Relaxed structures from a DFT study of these cases:
- trimethylaluminium adsorbed on Cu2O(100) with 5.6 bridging OH per nm² (a model of copper's native oxide)
- the reaction O-H* + AlMe3 → O-AlMe2* + CH4 (AlMe3 = trimethylaluminium) on Cu2O(100) with 5.6 bridging OH per nm² (a model of copper's native oxide)
- the reaction AlMe3 → AlMe2* + Me* (AlMe3 = trimethylaluminium) on Cu2O(100) with 5.6 bridging OH per nm² (a model of copper's native oxide)
- the reaction AlMe3 → C3H8Al* + H* (by C-H scission; AlMe3 = trimethylaluminium) on Cu2O(100) with 5.6 bridging OH per nm² (a model of copper's native oxide)

They can include metastable forms and reference structures, such as a clean host or a free molecule. Learned potentials proposed many of the starting structures, and made any amorphous part.

A slab (AlC3Cu64H25O40), relaxed in r2SCAN+rVV10 with the first 56 atoms held:
133
Lattice="11.9648 0 0 0 11.9648 0 0 0 30" pbc="T T F"
H 2.984 0.804 6.008
H 8.967 0.816 6.012
H 5.975 3.802 6.002
H 11.955 3.81 6.005
H 2.991 6.791 6.003
H 8.97 6.787 6
H -0.001 9.783 6.015
H 5.982 9.79 6.003
O 5.976 2.989 6.521
O 11.957 2.994 6.521
O 2.989 5.976 6.522
O 8.971 5.975 6.521
O 5.98 8.975 6.521
O 11.962 8.967 6.53
O 2.984 11.954 6.526
O 8.966 11.963 6.525
Cu 1.565 0.014 7.71
Cu 4.402 0.014 7.711
Cu 7.549 0.019 7.712
Cu 10.384 0.017 7.71
Cu 1.411 3.013 7.706
Cu 4.558 3.011 7.706
Cu 7.394 3.013 7.707
Cu 10.54 3.014 7.707
Cu 1.57 6.001 7.706
Cu 4.406 5.999 7.708
Cu 7.552 5.999 7.706
Cu 10.388 6.001 7.708
Cu 1.416 8.988 7.714
Cu 4.563 8.997 7.706
Cu 7.397 8.995 7.708
Cu 10.542 8.988 7.713
O 5.975 0.001 8.656
O 2.984 2.988 8.651
O 8.967 2.99 8.653
O 5.98 5.982 8.652
O 11.962 5.983 8.652
O 2.992 8.972 8.655
O 8.968 8.971 8.656
O 11.957 11.963 8.655
Cu 2.983 1.487 9.714
Cu 5.978 1.505 9.71
Cu 8.969 1.488 9.714
Cu 11.958 1.503 9.708
Cu 2.985 4.491 9.708
Cu 5.98 4.481 9.716
Cu 8.97 4.493 9.71
Cu 11.96 4.482 9.714
Cu 2.989 7.469 9.715
Cu 5.978 7.486 9.708
Cu 8.969 7.469 9.718
Cu 11.961 7.485 9.71
Cu 2.986 10.476 9.71
Cu 5.977 10.464 9.718
Cu 8.969 10.476 9.71
Cu 11.958 10.46 9.715
O 0.066 2.99 10.786
O 5.998 2.991 10.793
O 2.979 5.975 10.785
O 8.952 5.978 10.795
O 5.986 8.972 10.787
O 11.96 8.969 10.793
O 2.976 11.962 10.789
O 8.912 11.962 10.792
Cu 7.51 2.991 11.841
Cu 10.526 2.987 11.837
Cu 1.464 11.947 11.837
Cu 10.421 11.948 11.84
Cu 4.443 0.01 11.892
Cu 1.556 2.985 11.873
Cu 4.556 2.98 11.931
Cu 1.486 5.981 11.857
Cu 4.461 5.976 11.868
Cu 7.457 5.996 11.869
Cu 10.456 5.985 11.854
Cu 1.493 8.964 11.866
Cu 4.501 8.973 11.865
Cu 7.463 8.97 11.879
Cu 10.466 8.967 11.868
Cu 7.426 11.959 11.881
O 9.023 2.991 12.893
O 5.953 5.98 12.934
O 11.955 5.989 12.92
O 3.004 8.963 12.92
O 8.966 8.966 12.934
O 11.925 11.938 12.893
O 5.932 0.037 12.965
O 3.045 2.964 12.968
Cu 9.051 1.406 13.832
Cu 11.92 1.549 13.845
Cu 6.203 4.391 13.821
Cu 9.063 4.576 13.832
Cu 2.769 1.381 13.861
Cu 6.21 1.621 13.853
Cu 11.938 4.412 13.861
Cu 2.897 4.54 13.892
Cu 2.913 7.4 13.875
Cu 8.982 7.398 13.885
Cu 5.948 7.554 13.88
Cu 11.931 7.558 13.878
Cu 5.948 10.42 13.895
Cu 11.911 10.373 13.862
Cu 2.825 10.513 13.882
Cu 8.976 10.537 13.881
O 8.93 0.01 15.038
O 11.829 2.976 15.019
O 2.741 5.978 15.029
O 8.942 5.964 15.047
O 5.868 8.982 15.045
O 2.52 11.924 15.018
O 6.573 3.021 15.089
O 11.833 8.969 15.066
H 7.543 3.017 15.192
H 9.689 0.004 15.633
H 0.614 2.964 15.625
H 9.707 5.975 15.635
H 0.649 8.981 15.634
H 6.62 8.976 15.648
H 3.172 0.036 15.731
H 3.45 5.96 15.689
H 5.375 5.538 16.225
H 3.731 1.91 16.307
H 5.03 0.696 16.466
C 4.599 1.606 16.908
Al 5.914 3.088 16.927
C 5.109 4.9 17.082
H 4.016 4.846 17.155
H 8.099 1.826 17.515
H 8.393 3.566 17.521
C 7.662 2.793 17.792
H 4.224 1.34 17.901
H 5.455 5.438 17.97
H 7.604 2.805 18.885

A slab (AlC3Cu64H25O40), relaxed in r2SCAN+rVV10 with the first 56 atoms held:
133
Lattice="11.9648 0 0 0 11.9648 0 0 0 30" pbc="T T F"
H 2.984 0.804 6.008
H 8.967 0.816 6.012
H 5.975 3.802 6.002
H 11.955 3.81 6.005
H 2.991 6.791 6.003
H 8.97 6.787 6
H -0.001 9.783 6.015
H 5.982 9.79 6.003
O 5.976 2.989 6.521
O 11.957 2.994 6.521
O 2.989 5.976 6.522
O 8.971 5.975 6.521
O 5.98 8.975 6.521
O 11.962 8.967 6.53
O 2.984 11.954 6.526
O 8.966 11.963 6.525
Cu 1.565 0.014 7.71
Cu 4.402 0.014 7.711
Cu 7.549 0.019 7.712
Cu 10.384 0.017 7.71
Cu 1.411 3.013 7.706
Cu 4.558 3.011 7.706
Cu 7.394 3.013 7.707
Cu 10.54 3.014 7.707
Cu 1.57 6.001 7.706
Cu 4.406 5.999 7.708
Cu 7.552 5.999 7.706
Cu 10.388 6.001 7.708
Cu 1.416 8.988 7.714
Cu 4.563 8.997 7.706
Cu 7.397 8.995 7.708
Cu 10.542 8.988 7.713
O 5.975 0.001 8.656
O 2.984 2.988 8.651
O 8.967 2.99 8.653
O 5.98 5.982 8.652
O 11.962 5.983 8.652
O 2.992 8.972 8.655
O 8.968 8.971 8.656
O 11.957 11.963 8.655
Cu 2.983 1.487 9.714
Cu 5.978 1.505 9.71
Cu 8.969 1.488 9.714
Cu 11.958 1.503 9.708
Cu 2.985 4.491 9.708
Cu 5.98 4.481 9.716
Cu 8.97 4.493 9.71
Cu 11.96 4.482 9.714
Cu 2.989 7.469 9.715
Cu 5.978 7.486 9.708
Cu 8.969 7.469 9.718
Cu 11.961 7.485 9.71
Cu 2.986 10.476 9.71
Cu 5.977 10.464 9.718
Cu 8.969 10.476 9.71
Cu 11.958 10.46 9.715
O 5.974 2.991 10.795
O 11.953 2.99 10.786
O 3.012 5.977 10.789
O 8.989 5.977 10.794
O 5.965 8.97 10.791
O 11.946 8.97 10.791
O 3.007 11.963 10.788
O 8.947 11.962 10.789
Cu 1.509 11.946 11.847
Cu 7.467 -0.001 11.879
Cu 1.482 2.995 11.856
Cu 4.483 2.997 11.87
Cu 7.465 2.993 11.872
Cu 10.463 2.99 11.865
Cu 1.547 5.993 11.896
Cu 4.49 5.97 11.881
Cu 7.503 5.97 11.874
Cu 10.496 5.981 11.855
Cu 1.47 8.964 11.873
Cu 4.472 8.976 11.863
Cu 7.455 8.956 11.866
Cu 10.447 8.963 11.861
Cu 4.482 11.96 11.884
Cu 10.447 11.951 11.851
O 2.979 3.029 12.927
O 8.967 2.994 12.932
O 0.031 6.003 12.922
O 5.999 5.963 12.933
O 2.976 8.948 12.927
O 8.95 8.952 12.932
O 0 11.938 12.888
O 5.977 0.004 12.954
Cu 0.003 1.532 13.846
Cu 0.017 4.392 13.823
Cu 3.107 7.335 13.816
Cu 11.866 7.607 13.831
Cu 2.959 10.542 13.849
Cu 8.964 1.417 13.873
Cu 2.964 1.45 13.866
Cu 5.959 1.577 13.898
Cu 5.996 4.403 13.893
Cu 2.96 4.616 13.863
Cu 9.038 4.554 13.897
Cu 9.03 7.388 13.895
Cu 5.999 7.535 13.879
Cu 5.977 10.388 13.888
Cu 11.895 10.399 13.88
Cu 8.95 10.534 13.867
O 2.858 0.012 15.011
O 11.899 2.963 14.999
O 11.717 8.994 15.05
O 8.9 11.957 15.045
O 5.882 2.998 15.078
O 9.032 5.97 15.076
O 5.93 8.955 15.053
O 3.198 5.983 15.177
H 4.13 5.874 15.431
H 0.689 2.967 15.601
H 9.834 5.97 15.619
H 6.709 8.958 15.622
H 9.687 11.948 15.604
H 3.588 11.954 15.641
H 6.641 2.992 15.674
H 0.022 6.062 15.657
H 0.483 8.953 15.682
H 2.423 8.999 15.813
C 0.402 5.975 16.686
Al 2.3 6.538 16.836
C 2.589 8.507 16.785
H 0.207 4.949 17.011
H 3.631 8.743 17.032
H 11.739 6.634 17.3
H 1.971 9.046 17.516
H 3.396 4.459 17.935
H 4.494 5.831 18.041
C 3.438 5.542 18.099
H 3.139 5.708 19.14

A slab (AlC3Cu64H25O40), relaxed in r2SCAN+rVV10 with the first 56 atoms held:
133
Lattice="11.9648 0 0 0 11.9648 0 0 0 30" pbc="T T F"
H 2.984 0.804 6.008
H 8.967 0.816 6.012
H 5.975 3.802 6.002
H 11.955 3.81 6.005
H 2.991 6.791 6.003
H 8.97 6.787 6
H -0.001 9.783 6.015
H 5.982 9.79 6.003
O 5.976 2.989 6.521
O 11.957 2.994 6.521
O 2.989 5.976 6.522
O 8.971 5.975 6.521
O 5.98 8.975 6.521
O 11.962 8.967 6.53
O 2.984 11.954 6.526
O 8.966 11.963 6.525
Cu 1.565 0.014 7.71
Cu 4.402 0.014 7.711
Cu 7.549 0.019 7.712
Cu 10.384 0.017 7.71
Cu 1.411 3.013 7.706
Cu 4.558 3.011 7.706
Cu 7.394 3.013 7.707
Cu 10.54 3.014 7.707
Cu 1.57 6.001 7.706
Cu 4.406 5.999 7.708
Cu 7.552 5.999 7.706
Cu 10.388 6.001 7.708
Cu 1.416 8.988 7.714
Cu 4.563 8.997 7.706
Cu 7.397 8.995 7.708
Cu 10.542 8.988 7.713
O 5.975 0.001 8.656
O 2.984 2.988 8.651
O 8.967 2.99 8.653
O 5.98 5.982 8.652
O 11.962 5.983 8.652
O 2.992 8.972 8.655
O 8.968 8.971 8.656
O 11.957 11.963 8.655
Cu 2.983 1.487 9.714
Cu 5.978 1.505 9.71
Cu 8.969 1.488 9.714
Cu 11.958 1.503 9.708
Cu 2.985 4.491 9.708
Cu 5.98 4.481 9.716
Cu 8.97 4.493 9.71
Cu 11.96 4.482 9.714
Cu 2.989 7.469 9.715
Cu 5.978 7.486 9.708
Cu 8.969 7.469 9.718
Cu 11.961 7.485 9.71
Cu 2.986 10.476 9.71
Cu 5.977 10.464 9.718
Cu 8.969 10.476 9.71
Cu 11.958 10.46 9.715
O 0.048 2.991 10.789
O 5.979 2.992 10.785
O 2.969 5.974 10.781
O 8.953 5.977 10.793
O 0.046 8.969 10.795
O 5.991 8.971 10.788
O 3.007 11.962 10.798
O 8.864 11.963 10.793
Cu 1.474 -0.001 11.817
Cu 10.399 0.012 11.804
Cu 7.487 3.01 11.838
Cu 10.5 2.995 11.837
Cu 1.475 5.974 11.845
Cu 4.492 8.98 11.843
Cu 7.53 8.954 11.786
Cu 10.503 8.974 11.849
Cu 1.537 2.947 11.88
Cu 4.518 2.939 11.896
Cu 4.447 6.015 11.865
Cu 7.452 6.012 11.862
Cu 10.457 5.982 11.851
Cu 1.545 9.008 11.871
Cu 4.462 11.948 11.929
Cu 7.411 11.921 11.939
O 11.912 0.015 12.845
O 8.994 3.008 12.891
O 11.954 5.977 12.92
O 5.941 6.059 12.922
O 8.99 8.995 12.901
O 3.033 2.874 12.969
O 3.044 9.05 12.958
O 5.928 11.934 13.029
Cu 8.986 1.43 13.839
Cu 11.871 1.578 13.824
Cu 6.151 1.676 13.769
Cu 2.873 4.475 13.846
Cu 9.011 4.579 13.845
Cu 2.845 7.411 13.784
Cu 9.029 7.409 13.842
Cu 6.136 7.659 13.792
Cu 11.913 10.416 13.822
Cu 9.119 10.578 13.823
Cu 2.693 1.347 13.937
Cu 11.916 4.397 13.86
Cu 6.085 4.497 13.862
Cu 11.954 7.561 13.854
Cu 2.739 10.603 13.903
H 7.257 9.504 14.72
Cu 5.365 11.505 14.77
O 2.671 5.954 14.921
O 6.371 9.139 14.888
O 8.964 0.006 15.026
O 11.787 2.976 15.04
O 6.15 3.067 15.012
O 8.983 5.995 15.032
O 11.867 8.998 15.015
O 2.239 11.939 15.102
H 6.98 3.078 15.506
H 9.736 0.037 15.605
H 0.599 2.952 15.612
H 3.342 6.003 15.612
H 9.78 5.994 15.577
H 0.678 9.017 15.589
H 3.333 8.633 15.89
H 2.838 11.913 15.858
H 4.566 0.747 16.476
Al 5.654 9.646 16.496
C 5.165 11.814 16.687
C 3.997 8.62 16.765
H 4.222 7.568 16.983
H 6.107 0.217 17.102
H 7.948 10.208 17.489
H 4.622 11.324 17.509
H 3.412 8.988 17.615
C 7.1 9.593 17.811
H 7.48 8.574 17.94
H 6.806 9.953 18.801

A slab (AlC3Cu64H25O40), relaxed in r2SCAN+rVV10 with the first 56 atoms held:
133
Lattice="11.9648 0 0 0 11.9648 0 0 0 30" pbc="T T F"
H 2.984 0.804 6.008
H 8.967 0.816 6.012
H 5.975 3.802 6.002
H 11.955 3.81 6.005
H 2.991 6.791 6.003
H 8.97 6.787 6
H -0.001 9.783 6.015
H 5.982 9.79 6.003
O 5.976 2.989 6.521
O 11.957 2.994 6.521
O 2.989 5.976 6.522
O 8.971 5.975 6.521
O 5.98 8.975 6.521
O 11.962 8.967 6.53
O 2.984 11.954 6.526
O 8.966 11.963 6.525
Cu 1.565 0.014 7.71
Cu 4.402 0.014 7.711
Cu 7.549 0.019 7.712
Cu 10.384 0.017 7.71
Cu 1.411 3.013 7.706
Cu 4.558 3.011 7.706
Cu 7.394 3.013 7.707
Cu 10.54 3.014 7.707
Cu 1.57 6.001 7.706
Cu 4.406 5.999 7.708
Cu 7.552 5.999 7.706
Cu 10.388 6.001 7.708
Cu 1.416 8.988 7.714
Cu 4.563 8.997 7.706
Cu 7.397 8.995 7.708
Cu 10.542 8.988 7.713
O 5.975 0.001 8.656
O 2.984 2.988 8.651
O 8.967 2.99 8.653
O 5.98 5.982 8.652
O 11.962 5.983 8.652
O 2.992 8.972 8.655
O 8.968 8.971 8.656
O 11.957 11.963 8.655
Cu 2.983 1.487 9.714
Cu 5.978 1.505 9.71
Cu 8.969 1.488 9.714
Cu 11.958 1.503 9.708
Cu 2.985 4.491 9.708
Cu 5.98 4.481 9.716
Cu 8.97 4.493 9.71
Cu 11.96 4.482 9.714
Cu 2.989 7.469 9.715
Cu 5.978 7.486 9.708
Cu 8.969 7.469 9.718
Cu 11.961 7.485 9.71
Cu 2.986 10.476 9.71
Cu 5.977 10.464 9.718
Cu 8.969 10.476 9.71
Cu 11.958 10.46 9.715
O 6.02 2.99 10.787
O 11.934 2.99 10.787
O 3.012 5.978 10.784
O 8.961 5.979 10.796
O 5.948 8.971 10.795
O 11.914 8.97 10.791
O 3.005 11.961 10.787
O 8.955 11.961 10.794
Cu 1.501 0.024 11.839
Cu 1.477 2.985 11.837
Cu 4.521 2.985 11.841
Cu 1.512 5.945 11.84
Cu 10.452 0.028 11.859
Cu 7.488 2.988 11.891
Cu 10.458 2.987 11.884
Cu 10.46 5.942 11.86
Cu 4.497 5.98 11.871
Cu 7.476 5.992 11.88
Cu 1.419 8.968 11.891
Cu 4.436 8.97 11.852
Cu 7.42 8.969 11.895
Cu 10.412 8.968 11.852
Cu 7.471 11.944 11.881
Cu 4.488 11.953 11.876
O 0.005 0.05 12.901
O 3.001 2.982 12.864
O 0.015 5.92 12.899
O 2.933 8.97 12.923
O 8.928 8.969 12.949
O 8.976 2.987 12.969
O 5.986 5.998 12.952
O 5.98 11.938 12.953
Cu 2.948 4.525 13.842
Cu 2.919 7.376 13.846
Cu 11.887 7.525 13.779
Cu 11.875 10.407 13.778
Cu 2.895 10.571 13.838
Cu 2.921 1.445 13.85
Cu 8.953 1.417 13.917
Cu 5.956 1.556 13.885
Cu 11.92 1.591 13.899
Cu 5.96 4.415 13.882
Cu 11.926 4.381 13.898
Cu 8.945 4.557 13.919
Cu 8.882 7.398 13.899
Cu 5.811 7.555 13.91
Cu 5.803 10.385 13.914
Cu 8.893 10.541 13.898
O 2.748 0.033 15.012
O 5.869 2.986 15.049
O 2.826 5.938 15.011
H 10.594 8.957 15.041
O 11.57 8.964 14.974
O 11.795 2.987 15.099
O 8.815 5.985 15.073
O 5.708 8.968 15.09
O 8.835 11.954 15.073
H 6.633 2.985 15.638
H 3.575 5.937 15.619
H 4.865 8.963 15.564
H 3.454 0.024 15.669
H 0.572 2.988 15.716
H 9.534 6.017 15.72
H 9.565 11.926 15.707
H 2.546 9.618 16.04
H 2.532 7.925 16.575
H 11.531 6.477 16.731
H 11.624 11.499 16.653
C 2.155 8.927 16.8
Al 0.176 8.977 16.849
H 10.11 7.418 17.248
H 10.19 10.629 17.25
C 11.283 10.7 17.328
C 11.197 7.311 17.367
H 2.59 9.237 17.757
H 11.49 11.053 18.343
H 11.358 6.989 18.4

A slab (AlC3Cu64H25O40), relaxed in r2SCAN+rVV10 with the first 56 atoms held:
133
Lattice="11.9648 0 0 0 11.9648 0 0 0 30" pbc="T T F"
H 2.984 0.804 6.008
H 8.967 0.816 6.012
H 5.975 3.802 6.002
H 11.955 3.81 6.005
H 2.991 6.791 6.003
H 8.97 6.787 6
H -0.001 9.783 6.015
H 5.982 9.79 6.003
O 5.976 2.989 6.521
O 11.957 2.994 6.521
O 2.989 5.976 6.522
O 8.971 5.975 6.521
O 5.98 8.975 6.521
O 11.962 8.967 6.53
O 2.984 11.954 6.526
O 8.966 11.963 6.525
Cu 1.565 0.014 7.71
Cu 4.402 0.014 7.711
Cu 7.549 0.019 7.712
Cu 10.384 0.017 7.71
Cu 1.411 3.013 7.706
Cu 4.558 3.011 7.706
Cu 7.394 3.013 7.707
Cu 10.54 3.014 7.707
Cu 1.57 6.001 7.706
Cu 4.406 5.999 7.708
Cu 7.552 5.999 7.706
Cu 10.388 6.001 7.708
Cu 1.416 8.988 7.714
Cu 4.563 8.997 7.706
Cu 7.397 8.995 7.708
Cu 10.542 8.988 7.713
O 5.975 0.001 8.656
O 2.984 2.988 8.651
O 8.967 2.99 8.653
O 5.98 5.982 8.652
O 11.962 5.983 8.652
O 2.992 8.972 8.655
O 8.968 8.971 8.656
O 11.957 11.963 8.655
Cu 2.983 1.487 9.714
Cu 5.978 1.505 9.71
Cu 8.969 1.488 9.714
Cu 11.958 1.503 9.708
Cu 2.985 4.491 9.708
Cu 5.98 4.481 9.716
Cu 8.97 4.493 9.71
Cu 11.96 4.482 9.714
Cu 2.989 7.469 9.715
Cu 5.978 7.486 9.708
Cu 8.969 7.469 9.718
Cu 11.961 7.485 9.71
Cu 2.986 10.476 9.71
Cu 5.977 10.464 9.718
Cu 8.969 10.476 9.71
Cu 11.958 10.46 9.715
O 8.934 -0.001 10.789
O 6.015 2.989 10.782
O 11.934 2.99 10.789
O 2.99 5.976 10.787
O 8.91 5.977 10.798
O 0.103 8.971 10.796
O 5.941 8.971 10.797
O 2.977 11.962 10.786
Cu 1.478 0.013 11.848
Cu 10.439 0.012 11.844
Cu 1.483 2.983 11.836
Cu 4.516 2.98 11.832
Cu 1.43 5.959 11.752
Cu 4.488 5.993 11.846
Cu 10.425 5.99 11.841
Cu 7.474 8.975 11.818
Cu 10.532 8.99 11.803
Cu 7.481 2.997 11.884
Cu 10.446 2.999 11.872
Cu 7.422 6.019 11.891
Cu 1.552 8.934 11.949
Cu 4.494 8.957 11.939
Cu 4.445 11.909 11.891
Cu 7.444 11.93 11.87
O 9.014 8.994 12.833
O 11.941 0.034 12.905
O 3.011 2.964 12.869
O 11.947 6.012 12.887
O 5.947 11.869 12.946
O 8.964 3.004 12.963
O 5.928 6.076 12.978
O 3.034 8.944 13.047
Cu 2.873 4.576 13.719
Cu 5.985 1.499 13.841
Cu 11.886 4.425 13.829
Cu 5.946 4.453 13.84
Cu 9.021 7.435 13.814
Cu 11.797 7.597 13.812
Cu 11.927 10.416 13.841
Cu 2.801 10.639 13.807
Cu 9.04 10.555 13.814
Cu 2.866 1.441 13.868
Cu 8.991 1.415 13.885
Cu 11.911 1.607 13.856
Cu 8.981 4.591 13.883
Cu 6.248 10.356 13.939
Cu 6.19 7.61 13.958
H 1.76 6.488 14.454
O 2.602 6.094 14.741
Cu 3.5 8.471 14.801
O 5.882 2.968 14.937
O 11.821 3.026 15.039
O 8.962 6.041 15.028
O 11.817 8.994 15.023
O 8.996 11.94 15.042
O 2.647 0.056 15.057
O 6.502 8.99 15.157
H 7.42 8.969 15.461
H 0.64 3.035 15.602
H 6.591 2.998 15.59
H 9.743 6.037 15.595
H 0.653 8.957 15.564
H 9.804 11.946 15.571
H 3.39 0.014 15.671
H 5.559 5.756 16.341
Al 3.104 6.552 16.449
H 4.597 9.292 16.547
H 4.5 4.394 16.68
C 3.726 8.649 16.726
C 4.662 5.455 16.897
H 0.635 7.102 17.056
H 2.905 9.254 17.119
C 1.443 6.509 17.501
H 1.061 5.483 17.572
H 4.085 8.035 17.568
H 4.917 5.528 17.96
H 1.563 6.868 18.528

A slab (AlC3Cu64H25O40), relaxed in r2SCAN+rVV10 with the first 56 atoms held:
133
Lattice="11.9648 0 0 0 11.9648 0 0 0 30" pbc="T T F"
H 2.984 0.804 6.008
H 8.967 0.816 6.012
H 5.975 3.802 6.002
H 11.955 3.81 6.005
H 2.991 6.791 6.003
H 8.97 6.787 6
H -0.001 9.783 6.015
H 5.982 9.79 6.003
O 5.976 2.989 6.521
O 11.957 2.994 6.521
O 2.989 5.976 6.522
O 8.971 5.975 6.521
O 5.98 8.975 6.521
O 11.962 8.967 6.53
O 2.984 11.954 6.526
O 8.966 11.963 6.525
Cu 1.565 0.014 7.71
Cu 4.402 0.014 7.711
Cu 7.549 0.019 7.712
Cu 10.384 0.017 7.71
Cu 1.411 3.013 7.706
Cu 4.558 3.011 7.706
Cu 7.394 3.013 7.707
Cu 10.54 3.014 7.707
Cu 1.57 6.001 7.706
Cu 4.406 5.999 7.708
Cu 7.552 5.999 7.706
Cu 10.388 6.001 7.708
Cu 1.416 8.988 7.714
Cu 4.563 8.997 7.706
Cu 7.397 8.995 7.708
Cu 10.542 8.988 7.713
O 5.975 0.001 8.656
O 2.984 2.988 8.651
O 8.967 2.99 8.653
O 5.98 5.982 8.652
O 11.962 5.983 8.652
O 2.992 8.972 8.655
O 8.968 8.971 8.656
O 11.957 11.963 8.655
Cu 2.983 1.487 9.714
Cu 5.978 1.505 9.71
Cu 8.969 1.488 9.714
Cu 11.958 1.503 9.708
Cu 2.985 4.491 9.708
Cu 5.98 4.481 9.716
Cu 8.97 4.493 9.71
Cu 11.96 4.482 9.714
Cu 2.989 7.469 9.715
Cu 5.978 7.486 9.708
Cu 8.969 7.469 9.718
Cu 11.961 7.485 9.71
Cu 2.986 10.476 9.71
Cu 5.977 10.464 9.718
Cu 8.969 10.476 9.71
Cu 11.958 10.46 9.715
O 5.971 2.99 10.795
O 11.951 2.99 10.785
O 3.008 5.977 10.79
O 9 5.977 10.794
O 5.962 8.97 10.791
O 11.945 8.97 10.792
O 3.011 11.963 10.787
O 8.943 11.963 10.789
Cu 1.512 11.945 11.844
Cu 10.445 11.952 11.848
Cu 1.479 2.993 11.857
Cu 4.48 2.995 11.872
Cu 7.463 2.991 11.871
Cu 10.462 2.988 11.865
Cu 1.546 5.992 11.901
Cu 4.49 5.971 11.877
Cu 7.51 5.97 11.868
Cu 10.502 5.979 11.861
Cu 1.467 8.962 11.876
Cu 4.469 8.972 11.864
Cu 7.453 8.959 11.864
Cu 10.445 8.961 11.86
Cu 4.485 11.96 11.886
Cu 7.463 11.962 11.88
O 2.975 3.027 12.928
O 8.965 2.991 12.931
O 0.035 6.002 12.934
O 6.004 5.961 12.923
O 2.973 8.944 12.929
O 8.947 8.949 12.93
O 0 11.936 12.88
O 5.976 0.001 12.96
Cu 11.963 1.529 13.842
Cu 0.011 4.392 13.833
Cu 3.125 7.331 13.816
Cu 11.854 7.608 13.835
Cu 2.962 10.539 13.85
Cu 2.961 1.449 13.866
Cu 8.957 1.415 13.872
Cu 5.955 1.578 13.899
Cu 5.996 4.403 13.886
Cu 2.969 4.615 13.862
Cu 9.034 4.551 13.896
Cu 9.023 7.385 13.893
Cu 6.003 7.53 13.874
Cu 5.978 10.383 13.89
Cu 11.878 10.401 13.876
Cu 8.947 10.531 13.867
O 2.858 0.01 15.01
O 11.893 2.956 15
O 11.689 8.999 15.048
O 8.888 11.955 15.045
O 5.878 3.002 15.075
O 9.021 5.967 15.075
O 5.936 8.947 15.051
O 3.217 5.979 15.176
H 4.149 5.867 15.43
H 0.685 2.955 15.598
H 9.82 5.968 15.623
H 6.717 8.95 15.618
H 9.672 11.949 15.608
H 3.587 11.954 15.64
H 6.636 2.996 15.673
H 11.959 6.173 15.714
H 0.447 8.962 15.69
H 2.385 8.994 15.805
C 0.426 5.963 16.704
Al 2.322 6.536 16.834
C 2.586 8.508 16.773
H 0.245 4.905 16.916
H 3.63 8.76 16.993
H 11.797 6.54 17.424
H 1.978 9.037 17.519
H 3.434 4.477 17.962
H 4.531 5.853 18.026
C 3.475 5.563 18.103
H 3.189 5.751 19.143

A slab (Cu64H16O40), relaxed in r2SCAN+rVV10 with the first 56 atoms held:
120
Lattice="11.9648 0 0 0 11.9648 0 0 0 30" pbc="T T F"
H 2.984 0.804 6.008
H 8.967 0.816 6.012
H 5.975 3.802 6.002
H 11.955 3.81 6.005
H 2.991 6.791 6.003
H 8.97 6.787 6
H -0.001 9.783 6.015
H 5.982 9.79 6.003
O 5.976 2.989 6.521
O 11.957 2.994 6.521
O 2.989 5.976 6.522
O 8.971 5.975 6.521
O 5.98 8.975 6.521
O 11.962 8.967 6.53
O 2.984 11.954 6.526
O 8.966 11.963 6.525
Cu 1.565 0.014 7.71
Cu 4.402 0.014 7.711
Cu 7.549 0.019 7.712
Cu 10.384 0.017 7.71
Cu 1.411 3.013 7.706
Cu 4.558 3.011 7.706
Cu 7.394 3.013 7.707
Cu 10.54 3.014 7.707
Cu 1.57 6.001 7.706
Cu 4.406 5.999 7.708
Cu 7.552 5.999 7.706
Cu 10.388 6.001 7.708
Cu 1.416 8.988 7.714
Cu 4.563 8.997 7.706
Cu 7.397 8.995 7.708
Cu 10.542 8.988 7.713
O 5.975 0.001 8.656
O 2.984 2.988 8.651
O 8.967 2.99 8.653
O 5.98 5.982 8.652
O 11.962 5.983 8.652
O 2.992 8.972 8.655
O 8.968 8.971 8.656
O 11.957 11.963 8.655
Cu 2.983 1.487 9.714
Cu 5.978 1.505 9.71
Cu 8.969 1.488 9.714
Cu 11.958 1.503 9.708
Cu 2.985 4.491 9.708
Cu 5.98 4.481 9.716
Cu 8.97 4.493 9.71
Cu 11.96 4.482 9.714
Cu 2.989 7.469 9.715
Cu 5.978 7.486 9.708
Cu 8.969 7.469 9.718
Cu 11.961 7.485 9.71
Cu 2.986 10.476 9.71
Cu 5.977 10.464 9.718
Cu 8.969 10.476 9.71
Cu 11.958 10.46 9.715
O 5.97 2.99 10.793
O 11.956 2.99 10.788
O 2.995 5.977 10.789
O 8.982 5.978 10.793
O 5.971 8.971 10.792
O 11.956 8.97 10.793
O 2.987 11.962 10.791
O 8.972 11.962 10.792
Cu 1.481 2.988 11.865
Cu 4.481 2.989 11.872
Cu 7.464 2.987 11.865
Cu 10.468 2.986 11.868
Cu 1.509 5.977 11.87
Cu 4.487 5.976 11.865
Cu 7.492 5.976 11.87
Cu 10.474 5.977 11.869
Cu 1.483 8.966 11.868
Cu 4.483 8.965 11.872
Cu 7.464 8.968 11.864
Cu 10.468 8.967 11.871
Cu 1.5 11.959 11.871
Cu 4.478 11.959 11.866
Cu 7.483 11.96 11.869
Cu 10.463 11.958 11.868
O 2.979 2.989 12.932
O 8.966 2.985 12.927
O 0.011 5.977 12.931
O 5.989 5.976 12.928
O 2.982 8.963 12.933
O 8.965 8.967 12.928
O 0 11.957 12.931
O 5.98 11.96 12.927
Cu 2.991 1.414 13.875
Cu 8.973 1.412 13.874
Cu 5.988 1.567 13.875
Cu 11.953 1.568 13.873
Cu 5.985 4.401 13.872
Cu 11.95 4.403 13.875
Cu 3.035 4.558 13.881
Cu 8.974 4.558 13.874
Cu 3.036 7.393 13.882
Cu 8.973 7.394 13.875
Cu 5.984 7.552 13.871
Cu 11.953 7.55 13.877
Cu 5.987 10.388 13.875
Cu 11.955 10.383 13.876
Cu 2.993 10.539 13.875
Cu 8.972 10.541 13.873
O 5.952 2.984 15.061
O 11.904 2.986 15.06
O 3.023 5.975 15.068
O 8.934 5.976 15.06
O 5.952 8.97 15.059
O 11.908 8.967 15.063
O 2.955 11.959 15.057
O 8.935 11.959 15.059
H 0.742 2.988 15.597
H 6.76 2.986 15.589
H 3.835 5.975 15.59
H 9.739 5.977 15.594
H 0.745 8.965 15.601
H 6.76 8.968 15.588
H 3.759 11.959 15.592
H 9.74 11.958 15.592
